Relaxed structures: Fd-3m C(110) on P42/mnm FeGa3(101)

6 cells of C(110) on 1 of FeGa3(101), with [1-1-1] along [010]; the film is strained by +2.5% and +0.1% in the plane and −0.1% along its normal. The learned potential PET-MAD placed the film on the substrate, for up to three pairs of terminations. DFT then relaxed up to 6 Å on each side of the interface, with the rest of the substrate held and the rest of the film rigid, and the same atoms of each slab alone.

The interface (C132Fe20Ga60H12), relaxed in r2SCAN+rVV10:
224
Lattice="6.1677 0 0 0 8.9322 0 0 0 50.4" pbc="T T F"
Ga 3.166 2.807 7.164
Ga 5.2 1.159 7.31
Ga 3.972 5.5 7.384
Fe 2.162 4.585 8.482
Fe 0.869 0.269 8.558
Ga 0.863 2.662 8.697
Ga 2.048 7.112 8.657
Ga 6.16 5.362 8.84
Ga 3.056 0.81 9.13
Ga 5.235 7.924 9.397
Ga 4.065 3.527 9.653
Fe 4.041 5.962 9.814
Fe 5.197 1.483 9.873
Ga 0.935 0.353 10.929
Ga 2.053 4.872 10.857
Ga 3.085 7.429 11.338
Ga 0.002 2.959 11.374
Ga 4.026 1.07 11.849
Ga 5.233 5.558 11.8
Fe 0.966 4.421 12.903
Fe 2.118 8.887 12.903
Ga 2.126 2.39 13.238
Ga 0.958 6.856 13.238
Ga 0 0.622 13.602
Ga 3.084 5.088 13.602
Ga 5.21 3.32 13.966
Ga 4.042 7.786 13.966
Fe 4.05 1.289 14.301
Fe 5.202 5.755 14.301
Ga 2.126 0.176 15.352
Ga 0.958 4.642 15.352
Ga 3.084 2.751 15.833
Ga 0 7.217 15.833
Ga 5.21 0.86 16.314
Ga 4.042 5.326 16.314
Fe 2.118 4.214 17.365
Fe 0.966 8.68 17.365
Ga 0.958 2.183 17.7
Ga 2.126 6.649 17.7
Ga 3.084 0.415 18.064
Ga 0 4.881 18.064
Ga 4.042 3.112 18.427
Ga 5.21 7.579 18.427
Fe 5.202 1.082 18.762
Fe 4.05 5.548 18.762
Ga 2.126 4.435 19.813
Ga 0.958 8.901 19.813
Ga 0 2.544 20.294
Ga 3.084 7.01 20.294
Ga 4.042 0.653 20.775
Ga 5.21 5.119 20.775
Fe 0.966 4.006 21.826
Fe 2.118 8.472 21.826
Ga 2.126 1.976 22.161
Ga 0.958 6.442 22.161
Ga 0 0.207 22.525
Ga 3.084 4.673 22.525
Ga 5.21 2.905 22.889
Ga 4.042 7.371 22.889
Fe 4.05 0.875 23.224
Fe 5.202 5.341 23.224
Ga 0.974 4.17 24.223
Ga 2.125 8.697 24.255
Ga 6.076 6.899 24.686
Ga 3.176 2.366 24.817
Ga 5.2 0.414 25.241
Ga 3.887 4.911 25.177
Fe 0.902 8.291 26.224
Fe 2.063 3.824 26.274
Ga 0.956 1.727 26.42
Ga 6.109 4.977 26.527
Ga 2.384 6.403 26.455
Ga 3.138 8.897 26.854
Ga 5.078 7.173 27.727
Ga 3.328 2.394 27.893
Fe 5.205 0.644 27.96
Fe 4.117 4.947 28.05
Ga 5.845 3.057 28.183
Ga 1.706 4.902 28.406
Ga 1.228 8.596 28.511
C 0.366 1.144 29.818
C 0.921 2.604 29.779
C 2.463 2.666 29.756
C 3.029 4.12 29.842
C 4.525 4.193 29.846
C 0.455 5.636 29.814
C 5.094 5.559 29.795
C 2.961 8.517 29.81
C 4.476 8.655 29.779
C 5.04 1.084 29.862
C 0.993 7.064 29.856
C 2.438 7.156 29.99
C 0.927 0.383 31.044
C 2.454 0.409 31.034
C 2.974 1.889 30.998
C 4.503 1.909 31.002
C 0.424 3.366 31.029
C 5.062 3.356 31.012
C 0.943 4.859 31.048
C 3.036 6.312 31.033
C 4.553 6.363 31
C 5.051 7.832 30.986
C 2.479 4.875 31.054
C 0.412 7.851 31.054
C 0.417 1.146 32.291
C 5.043 1.144 32.28
C 0.937 2.629 32.289
C 2.476 2.626 32.283
C 2.996 4.112 32.292
C 4.535 4.119 32.285
C 0.424 5.6 32.3
C 5.057 5.605 32.282
C 0.931 7.091 32.297
C 2.476 7.103 32.302
C 2.99 8.585 32.288
C 4.529 8.591 32.276
C 0.936 0.395 33.544
C 2.478 0.394 33.545
C 2.992 1.884 33.544
C 4.534 1.883 33.545
C 0.422 3.372 33.545
C 5.048 3.372 33.544
C 0.936 4.861 33.544
C 2.478 4.86 33.545
C 2.992 6.35 33.544
C 4.534 6.349 33.545
C 0.422 7.838 33.545
C 5.048 7.838 33.544
C 0.422 1.139 34.802
C 5.048 1.139 34.802
C 0.936 2.628 34.802
C 2.478 2.627 34.802
C 2.992 4.117 34.802
C 4.534 4.116 34.802
C 0.422 5.605 34.802
C 5.048 5.606 34.802
C 0.936 7.094 34.802
C 2.478 7.093 34.802
C 2.992 8.583 34.802
C 4.534 8.582 34.802
C 0.936 0.395 36.059
C 2.478 0.394 36.059
C 2.992 1.884 36.059
C 4.534 1.883 36.059
C 0.422 3.372 36.059
C 5.048 3.372 36.059
C 0.936 4.861 36.059
C 2.478 4.86 36.059
C 2.992 6.35 36.059
C 4.534 6.349 36.059
C 0.422 7.838 36.059
C 5.048 7.838 36.059
C 0.422 1.139 37.316
C 5.048 1.139 37.316
C 0.936 2.628 37.316
C 2.478 2.627 37.316
C 2.992 4.117 37.316
C 4.534 4.116 37.316
C 0.422 5.605 37.316
C 5.048 5.606 37.316
C 0.936 7.094 37.316
C 2.478 7.093 37.316
C 2.992 8.583 37.316
C 4.534 8.582 37.316
C 0.936 0.395 38.573
C 2.478 0.394 38.573
C 2.992 1.884 38.573
C 4.534 1.883 38.573
C 0.422 3.372 38.573
C 5.048 3.372 38.573
C 0.936 4.861 38.573
C 2.478 4.86 38.573
C 2.992 6.35 38.573
C 4.534 6.349 38.573
C 0.422 7.838 38.573
C 5.048 7.838 38.573
C 0.422 1.138 39.825
C 5.047 1.14 39.824
C 0.936 2.628 39.824
C 2.478 2.627 39.825
C 2.992 4.117 39.824
C 4.534 4.116 39.825
C 0.422 5.604 39.825
C 5.047 5.606 39.824
C 0.936 7.095 39.824
C 2.478 7.093 39.825
C 2.992 8.583 39.824
C 4.534 8.582 39.825
C 0.938 0.392 41.079
C 2.476 0.397 41.079
C 2.994 1.881 41.079
C 4.532 1.886 41.079
C 0.42 3.375 41.079
C 5.05 3.369 41.079
C 0.938 4.858 41.079
C 2.476 4.864 41.079
C 2.994 6.347 41.079
C 4.532 6.352 41.079
C 0.42 7.841 41.079
C 5.05 7.835 41.079
C 5.057 1.118 42.299
C 0.413 1.16 42.3
C 0.945 2.607 42.299
C 2.469 2.649 42.3
C 3.001 4.096 42.299
C 4.525 4.138 42.3
C 0.413 5.626 42.3
C 5.057 5.584 42.299
C 0.945 7.073 42.299
C 2.469 7.115 42.3
C 3.001 8.562 42.299
C 4.525 8.604 42.3
H 2.652 0.11 43.216
H 0.764 0.682 43.217
H 4.708 1.599 43.216
H 2.82 2.17 43.217
H 0.596 3.087 43.216
H 4.876 3.659 43.217
H 2.652 4.576 43.216
H 0.764 5.148 43.217
H 4.708 6.065 43.216
H 2.82 6.636 43.217
H 0.596 7.553 43.216
H 4.876 8.125 43.217

The strained slab of Fd-3m C(110) alone (C132H12), relaxed in r2SCAN+rVV10:
144
Lattice="6.1677 0 0 0 8.9322 0 0 0 26.88" pbc="T T F"
C 5.143 1.047 6.812
C 0.392 1.237 6.811
C 1.032 2.534 6.813
C 2.449 2.726 6.812
C 3.089 4.022 6.813
C 4.505 4.215 6.813
C 5.146 5.511 6.814
C 0.395 5.703 6.813
C 1.033 7 6.814
C 2.45 7.193 6.814
C 3.088 8.49 6.814
C 4.505 8.681 6.813
C 0.988 0.366 7.848
C 3.046 1.854 7.848
C 5.104 3.344 7.85
C 0.993 4.832 7.849
C 5.101 7.811 7.85
C 2.491 0.428 7.851
C 4.549 1.918 7.85
C 0.439 3.405 7.852
C 2.496 4.894 7.851
C 3.047 6.322 7.851
C 4.55 6.382 7.851
C 0.436 7.87 7.851
C 0.458 1.143 9.145
C 5.087 1.139 9.145
C 0.976 2.627 9.146
C 2.514 2.631 9.145
C 3.03 4.115 9.146
C 4.568 4.12 9.146
C 0.456 5.607 9.145
C 5.085 5.604 9.146
C 0.974 7.092 9.145
C 2.512 7.099 9.147
C 3.03 8.583 9.145
C 4.568 8.588 9.147
C 0.973 0.396 10.396
C 2.515 0.395 10.396
C 3.028 1.885 10.396
C 4.57 1.884 10.396
C 0.459 3.373 10.396
C 5.084 3.373 10.396
C 0.973 4.862 10.396
C 2.515 4.861 10.396
C 3.028 6.351 10.396
C 4.57 6.35 10.396
C 0.459 7.839 10.396
C 5.084 7.84 10.396
C 0.459 1.14 11.653
C 5.084 1.141 11.653
C 0.973 2.629 11.653
C 2.515 2.628 11.653
C 3.028 4.118 11.653
C 4.57 4.117 11.653
C 0.459 5.606 11.653
C 5.084 5.607 11.653
C 0.973 7.095 11.653
C 2.515 7.095 11.653
C 3.028 8.584 11.653
C 4.57 8.583 11.653
C 0.973 0.396 12.91
C 2.515 0.395 12.911
C 3.028 1.885 12.91
C 4.57 1.884 12.911
C 0.459 3.373 12.911
C 5.084 3.373 12.91
C 0.973 4.862 12.91
C 2.515 4.861 12.911
C 3.028 6.351 12.91
C 4.57 6.35 12.911
C 0.459 7.839 12.911
C 5.084 7.84 12.91
C 0.459 1.14 14.168
C 5.084 1.141 14.168
C 0.973 2.629 14.168
C 2.515 2.628 14.168
C 3.028 4.118 14.168
C 4.57 4.117 14.168
C 0.459 5.606 14.168
C 5.084 5.607 14.168
C 0.973 7.095 14.168
C 2.515 7.095 14.168
C 3.028 8.584 14.168
C 4.57 8.583 14.168
C 0.973 0.396 15.425
C 2.515 0.395 15.425
C 3.028 1.885 15.425
C 4.57 1.884 15.425
C 0.459 3.373 15.425
C 5.084 3.373 15.425
C 0.973 4.862 15.425
C 2.515 4.861 15.425
C 3.028 6.351 15.425
C 4.57 6.35 15.425
C 0.459 7.839 15.425
C 5.084 7.84 15.425
C 0.459 1.139 16.676
C 5.084 1.141 16.676
C 0.972 2.63 16.676
C 2.515 2.628 16.676
C 3.028 4.118 16.676
C 4.57 4.117 16.676
C 0.459 5.606 16.676
C 5.084 5.607 16.676
C 0.972 7.096 16.676
C 2.515 7.094 16.676
C 3.028 8.584 16.676
C 4.57 8.583 16.676
C 0.975 0.393 17.93
C 2.512 0.398 17.93
C 3.031 1.882 17.93
C 4.568 1.887 17.93
C 0.456 3.376 17.93
C 5.087 3.37 17.93
C 0.975 4.859 17.93
C 2.512 4.865 17.93
C 3.031 6.348 17.93
C 4.568 6.353 17.93
C 0.456 7.842 17.93
C 5.087 7.836 17.93
C 5.094 1.119 19.151
C 0.45 1.161 19.151
C 0.982 2.608 19.151
C 2.506 2.65 19.151
C 3.038 4.097 19.151
C 4.561 4.139 19.151
C 0.45 5.627 19.151
C 5.094 5.585 19.151
C 0.982 7.074 19.151
C 2.506 7.116 19.151
C 3.038 8.563 19.151
C 4.561 8.605 19.151
H 2.688 0.111 20.068
H 0.801 0.683 20.069
H 4.744 1.6 20.068
H 2.857 2.171 20.069
H 0.632 3.088 20.068
H 4.913 3.66 20.069
H 2.688 4.577 20.068
H 0.801 5.149 20.069
H 4.744 6.066 20.068
H 2.857 6.638 20.069
H 0.632 7.555 20.068
H 4.913 8.126 20.069

The interface (C132Fe20Ga60H12), relaxed in r2SCAN+rVV10:
224
Lattice="6.1677 0 0 0 8.9322 0 0 0 51.2" pbc="T T F"
Ga 0.41 5.141 6.844
Ga 2.869 2.902 7.063
Ga 4.122 5.48 7.475
Fe 2.047 4.749 8.407
Fe 0.893 0.374 8.716
Ga 0.744 2.756 8.705
Ga 2.091 7.236 8.682
Ga 3.16 0.93 8.864
Ga 0.026 5.476 9.42
Ga 5.147 8.011 9.384
Ga 4.041 3.53 9.555
Fe 5.256 1.493 9.847
Fe 4.001 5.986 9.869
Ga 2.151 4.838 10.942
Ga 1.009 0.386 10.978
Ga 6.135 2.969 11.427
Ga 3.062 7.458 11.374
Ga 4.039 1.075 11.854
Ga 5.172 5.582 11.915
Fe 0.966 4.421 12.95
Fe 2.118 8.887 12.95
Ga 2.126 2.39 13.284
Ga 0.958 6.856 13.284
Ga 0 0.622 13.648
Ga 3.084 5.088 13.648
Ga 5.21 3.32 14.012
Ga 4.042 7.786 14.012
Fe 4.05 1.289 14.347
Fe 5.202 5.755 14.347
Ga 2.126 0.176 15.398
Ga 0.958 4.642 15.398
Ga 3.084 2.751 15.879
Ga 0 7.217 15.879
Ga 5.21 0.86 16.36
Ga 4.042 5.326 16.36
Fe 2.118 4.214 17.411
Fe 0.966 8.68 17.411
Ga 0.958 2.183 17.746
Ga 2.126 6.649 17.746
Ga 3.084 0.415 18.11
Ga 0 4.881 18.11
Ga 4.042 3.112 18.474
Ga 5.21 7.579 18.474
Fe 5.202 1.082 18.809
Fe 4.05 5.548 18.809
Ga 2.126 4.435 19.859
Ga 0.958 8.901 19.859
Ga 0 2.544 20.34
Ga 3.084 7.01 20.34
Ga 4.042 0.653 20.821
Ga 5.21 5.119 20.821
Fe 0.966 4.006 21.872
Fe 2.118 8.472 21.872
Ga 2.126 1.976 22.207
Ga 0.958 6.442 22.207
Ga 0 0.207 22.571
Ga 3.084 4.673 22.571
Ga 5.21 2.905 22.935
Ga 4.042 7.371 22.935
Fe 4.05 0.875 23.27
Fe 5.202 5.341 23.27
Ga 0.992 4.172 24.386
Ga 2.129 8.627 24.368
Ga 3.011 2.235 24.878
Ga 0.107 6.693 24.865
Ga 5.238 0.449 25.141
Ga 4.057 4.918 25.221
Fe 0.86 8.227 26.415
Fe 2.206 3.709 26.507
Ga 2.137 6.179 26.905
Ga 1.136 1.666 27.012
Ga 0.052 4.191 27.141
Ga 3.066 8.663 27.276
Fe 5.357 0.328 27.377
Ga 4.168 2.399 27.399
Fe 4.079 4.814 27.519
Ga 5.134 6.92 27.497
Ga 2.724 3.696 29.409
Ga 5.474 1.115 29.534
Ga 5.072 5.37 29.577
C 5.343 2.674 30.906
C 5.926 4.121 30.902
C 1.296 4.224 30.901
C 5.345 7.155 30.947
C 1.833 1.077 31.035
C 3.26 1.254 31.044
C 3.81 2.64 30.951
C 3.32 5.709 30.989
C 5.928 8.592 30.964
C 1.863 5.579 31.069
C 3.925 7.033 31.133
C 1.212 8.716 31.093
C 1.231 1.97 32.136
C 1.799 7.849 32.146
C 3.317 7.908 32.149
C 3.86 0.419 32.156
C 5.375 0.442 32.189
C 5.878 1.935 32.164
C 1.788 3.415 32.164
C 3.317 3.423 32.183
C 3.876 4.861 32.2
C 5.409 4.871 32.178
C 1.265 6.404 32.15
C 5.915 6.357 32.175
C 1.782 1.181 33.429
C 3.321 1.186 33.435
C 3.84 2.665 33.439
C 5.381 2.668 33.437
C 5.903 4.148 33.443
C 1.273 4.159 33.431
C 1.793 5.637 33.444
C 3.335 5.641 33.439
C 3.85 7.125 33.445
C 5.388 7.127 33.43
C 1.269 8.627 33.439
C 5.898 8.622 33.437
C 3.843 0.434 34.692
C 5.385 0.433 34.692
C 1.273 1.922 34.692
C 5.898 1.923 34.692
C 1.787 3.411 34.692
C 3.329 3.41 34.692
C 3.843 4.9 34.692
C 5.385 4.899 34.692
C 1.273 6.388 34.692
C 5.898 6.389 34.692
C 1.787 7.877 34.692
C 3.329 7.877 34.692
C 1.787 1.178 35.949
C 3.329 1.177 35.949
C 3.843 2.667 35.949
C 5.385 2.666 35.949
C 1.273 4.155 35.949
C 5.898 4.156 35.949
C 1.787 5.644 35.949
C 3.329 5.644 35.949
C 3.843 7.133 35.949
C 5.385 7.132 35.949
C 1.273 8.621 35.949
C 5.898 8.622 35.949
C 3.843 0.434 37.206
C 5.385 0.433 37.206
C 1.273 1.922 37.206
C 5.898 1.923 37.206
C 1.787 3.411 37.206
C 3.329 3.41 37.206
C 3.843 4.9 37.206
C 5.385 4.899 37.206
C 1.273 6.388 37.206
C 5.898 6.389 37.206
C 1.787 7.877 37.206
C 3.329 7.877 37.206
C 1.787 1.178 38.463
C 3.329 1.177 38.464
C 3.843 2.667 38.463
C 5.385 2.666 38.464
C 1.273 4.155 38.464
C 5.898 4.156 38.463
C 1.787 5.644 38.463
C 3.329 5.644 38.464
C 3.843 7.133 38.463
C 5.385 7.132 38.464
C 1.273 8.621 38.464
C 5.898 8.622 38.463
C 3.843 0.434 39.72
C 5.385 0.433 39.721
C 1.273 1.922 39.721
C 5.898 1.923 39.72
C 1.787 3.411 39.72
C 3.329 3.41 39.721
C 3.843 4.9 39.72
C 5.385 4.899 39.721
C 1.273 6.388 39.721
C 5.898 6.389 39.72
C 1.787 7.877 39.72
C 3.329 7.877 39.721
C 1.786 1.179 40.972
C 3.329 1.177 40.972
C 3.842 2.667 40.972
C 5.385 2.666 40.972
C 1.273 4.155 40.972
C 5.898 4.156 40.972
C 1.786 5.645 40.972
C 3.329 5.643 40.972
C 3.842 7.133 40.972
C 5.385 7.132 40.972
C 1.273 8.621 40.972
C 5.898 8.622 40.972
C 3.845 0.431 42.226
C 5.382 0.436 42.226
C 1.27 1.925 42.226
C 5.901 1.919 42.226
C 1.789 3.408 42.226
C 3.326 3.414 42.226
C 3.845 4.897 42.226
C 5.382 4.902 42.226
C 1.27 6.391 42.226
C 5.901 6.386 42.226
C 1.789 7.874 42.226
C 3.326 7.88 42.226
C 1.796 1.157 43.446
C 3.32 1.199 43.447
C 3.852 2.646 43.446
C 5.376 2.688 43.447
C 5.908 4.134 43.446
C 1.264 4.176 43.447
C 1.796 5.623 43.446
C 3.32 5.665 43.447
C 3.852 7.112 43.446
C 5.376 7.154 43.447
C 1.264 8.643 43.447
C 5.908 8.6 43.446
H 5.558 0.149 44.363
H 3.671 0.721 44.364
H 1.447 1.638 44.363
H 5.727 2.209 44.364
H 3.502 3.126 44.363
H 1.615 3.698 44.364
H 5.558 4.615 44.363
H 3.671 5.187 44.364
H 1.447 6.104 44.363
H 5.727 6.675 44.364
H 3.502 7.592 44.363
H 1.615 8.164 44.364
